Relaxed surfaces of Y2RhTc3 (P63/mmc)

Miller indices refer to the conventional cell with roughly a = 5.1 Å, c = 9.4 Å. A slab's termination, or an adsorbate's site, needn't be the most stable one. Unless it was free, the lattice is the bulk crystal's, which may come from another functional.

A (0001) slab (8 Rh, 24 Tc and 16 Y atoms), relaxed in PBEsol:
48
Lattice="5.145 0 0 0 8.9114 0 0 0 33.8218" pbc="T T F"
Rh 0 8.896 7.908
Y 2.572 1.42 8.253
Y 0 5.994 8.316
Tc 0 1.583 9.944
Tc 1.301 3.716 9.956
Tc 3.844 3.716 9.956
Tc 2.572 5.915 9.989
Tc 1.342 8.139 9.991
Tc 3.803 8.139 9.991
Y 2.572 1.488 11.648
Y 0 5.938 11.668
Rh 2.572 4.457 12.306
Rh 0 8.909 12.282
Y 0 2.97 12.864
Y 2.572 7.426 12.887
Tc 1.308 0.76 14.592
Tc 3.837 0.76 14.592
Tc 2.572 2.941 14.596
Tc 1.264 5.209 14.6
Tc 3.881 5.209 14.6
Tc 0 7.402 14.596
Y 0 2.969 16.305
Y 2.572 7.429 16.306
Rh 2.572 4.457 16.913
Rh 0 8.91 16.909
Y 2.572 1.486 17.516
Y 0 5.938 17.515
Tc 0 1.514 19.225
Tc 1.265 3.695 19.23
Tc 3.88 3.695 19.23
Tc 2.572 5.965 19.226
Tc 1.309 8.158 19.221
Tc 3.836 8.158 19.221
Y 0 5.941 20.935
Y 2.572 1.486 20.958
Rh 2.572 4.458 21.54
Rh 0 8.91 21.516
Y 0 2.968 22.174
Y 2.572 7.429 22.154
Tc 1.23 5.228 23.831
Tc 3.915 5.228 23.831
Tc 0 7.452 23.833
Tc 1.272 0.739 23.866
Tc 3.873 0.739 23.866
Tc 2.572 2.873 23.877
Y 2.572 7.373 25.506
Y 0 3.035 25.569
Rh 2.572 4.471 25.914

A (0001) slab (4 Rh, 12 Tc and 8 Y atoms), relaxed in PBEsol with the first 12 atoms held:
24
Lattice="5.145 0 0 -2.5725 4.4557 0 0 0 33.2178" pbc="T T F"
Rh 0 0 12.28
Y 0 2.97 12.884
Tc 1.309 0.756 14.596
Tc 3.836 0.756 14.596
Tc 2.572 2.944 14.596
Y 0 2.97 16.307
Rh 0 0 16.911
Y 2.572 1.485 17.515
Tc 0 1.511 19.226
Tc -1.264 3.7 19.226
Tc 1.264 3.7 19.226
Y 2.572 1.485 20.937
Rh 0 0 7.893
Y 2.572 1.485 8.22
Tc 0 1.537 9.976
Tc -1.241 3.687 9.976
Tc 1.241 3.687 9.976
Y 2.572 1.485 11.654
Rh 0 0 21.514
Y 0 2.97 22.16
Tc 1.287 0.743 23.856
Tc 3.858 0.743 23.856
Tc 2.572 2.969 23.856
Y 0 2.97 25.456

A (10-10) slab (6 Rh, 18 Tc and 12 Y atoms), relaxed in PBEsol:
36
Lattice="5.145 0 0 0 9.2609 0 0 0 27.234" pbc="T T F"
Y 0 5.135 7.558
Y 0 8.757 7.558
Tc 2.572 6.946 7.866
Tc 1.157 2.315 8.566
Tc 3.988 2.315 8.566
Rh 2.572 0.007 9.011
Rh 2.572 4.623 9.011
Tc 1.197 6.946 9.852
Tc 3.948 6.946 9.852
Y 0 0.586 10.662
Tc 2.572 2.315 10.706
Y 0 4.045 10.662
Y 2.572 5.24 12.097
Tc 0 6.946 12.105
Y 2.572 8.651 12.097
Tc 1.321 2.315 12.887
Tc 3.824 2.315 12.887
Rh 0 0 13.617
Rh 0 4.63 13.617
Tc 1.321 6.946 14.347
Tc 3.824 6.946 14.347
Y 2.572 0.61 15.137
Tc 0 2.315 15.129
Y 2.572 4.021 15.137
Tc 2.572 6.946 16.528
Y 0 5.216 16.572
Y 0 8.675 16.572
Tc 1.197 2.315 17.382
Tc 3.948 2.315 17.382
Rh 2.572 4.638 18.223
Rh 2.572 9.254 18.223
Tc 1.157 6.946 18.668
Tc 3.988 6.946 18.668
Tc 2.572 2.315 19.368
Y 0 0.504 19.676
Y 0 4.126 19.676

A (10-12) slab (8 Rh, 24 Tc and 16 Y atoms), relaxed in PBEsol:
48
Lattice="5.145 0 0 0 12.8521 0 0 0 27.91" pbc="T T F"
Y 0 4.271 7.773
Tc 1.361 1.479 8.249
Tc 3.784 1.479 8.249
Y 2.572 11.612 8.358
Tc 0 7.226 8.864
Rh 2.572 3.59 9.25
Rh 0 9.956 9.231
Tc 0 12.822 9.628
Y 2.572 8.559 9.703
Tc 1.315 5.784 10.169
Tc 3.83 5.784 10.169
Y 0 3.001 10.699
Y 2.572 1.081 10.94
Tc 1.301 11.169 11.217
Tc 3.844 11.169 11.217
Y 0 8.378 11.669
Tc 2.572 4.219 11.89
Rh 2.572 6.932 12.335
Rh 0 0.488 12.383
Tc 2.572 9.674 12.793
Y 0 5.462 12.996
Tc 1.308 2.679 13.46
Tc 3.837 2.679 13.46
Y 2.572 12.741 13.881
Y 0 10.862 14.029
Tc 1.264 8.072 14.45
Tc 3.881 8.072 14.45
Y 2.572 5.289 14.914
Tc 0 1.078 15.117
Rh 2.572 10.263 15.527
Rh 0 3.819 15.575
Tc 0 6.532 16.02
Y 2.572 2.373 16.241
Tc 1.272 12.435 16.693
Tc 3.873 12.435 16.693
Y 0 9.67 16.97
Y 2.572 7.75 17.211
Tc 1.258 4.967 17.741
Tc 3.887 4.967 17.741
Y 0 2.193 18.207
Tc 2.572 10.781 18.282
Rh 2.572 0.795 18.679
Rh 0 7.161 18.66
Tc 2.572 3.525 19.046
Y 0 11.991 19.552
Tc 1.212 9.272 19.661
Tc 3.933 9.272 19.661
Y 2.572 6.48 20.137

A (10-11) slab (12 Rh, 36 Tc and 24 Y atoms), relaxed in PBEsol:
72
Lattice="10.29 0 0 2.5725 10.277 0 0 0 27.3454" pbc="T T F"
Rh 10.288 4.112 7.956
Y 7.698 8.597 8.076
Y 2.592 8.658 8.065
Tc 5.148 1.332 8.274
Tc 10.286 1.505 8.292
Y 7.692 3.149 8.546
Y 2.593 3.141 8.554
Tc 9.017 6.057 9.244
Tc 11.564 6.07 9.232
Tc 3.661 6.02 9.399
Tc 6.621 6.002 9.423
Rh 5.138 8.314 9.688
Rh 10.286 8.351 9.686
Tc 1.327 0.508 9.918
Tc 3.788 0.47 9.924
Tc 6.503 0.484 9.933
Tc 8.949 0.51 9.927
Y 5.144 3.453 10.53
Y 10.288 3.482 10.577
Y 2.564 8.279 11.25
Tc 2.601 5.016 11.292
Tc 7.692 5 11.319
Y 7.722 8.265 11.26
Rh 2.572 2.273 11.618
Rh 7.713 2.264 11.636
Tc 5.131 9.8 12.033
Y 5.143 6.526 12.08
Y 10.29 6.516 12.059
Tc 10.3 9.776 12.082
Y 5.14 1.066 12.704
Y 10.293 1.069 12.718
Tc 1.294 4.004 13.336
Tc 3.879 3.982 13.335
Tc 6.39 3.974 13.351
Tc 9.012 3.997 13.351
Rh 2.564 6.416 13.668
Rh 7.726 6.411 13.677
Tc 6.411 8.845 14.011
Tc 8.996 8.823 14.009
Tc 11.568 8.83 13.994
Tc 3.9 8.853 13.994
Y 2.577 1.484 14.641
Y 7.715 1.481 14.627
Tc 5.159 3.027 15.313
Tc 10.28 3.051 15.264
Y 5.147 6.301 15.265
Y 10.29 6.311 15.287
Rh 5.145 0.277 15.727
Rh 10.295 0.286 15.709
Tc 2.598 7.827 16.027
Y 7.726 4.548 16.096
Y 2.567 4.562 16.085
Tc 7.689 7.811 16.053
Y 10.292 9.345 16.768
Y 5.146 9.374 16.815
Tc 6.391 2.041 17.428
Tc 9.058 2.04 17.419
Tc 1.214 2.066 17.412
Tc 3.929 2.08 17.422
Rh 5.152 4.513 17.657
Rh 10.294 4.476 17.66
Tc 3.669 6.825 17.922
Tc 6.629 6.807 17.946
Tc 9.016 6.757 18.114
Tc 11.563 6.77 18.102
Y 2.598 9.678 18.799
Y 7.697 9.686 18.792
Tc 7.722 1.045 19.054
Tc 2.569 1.218 19.072
Y 2.592 4.23 19.269
Y 7.698 4.169 19.28
Rh 10.292 8.715 19.389
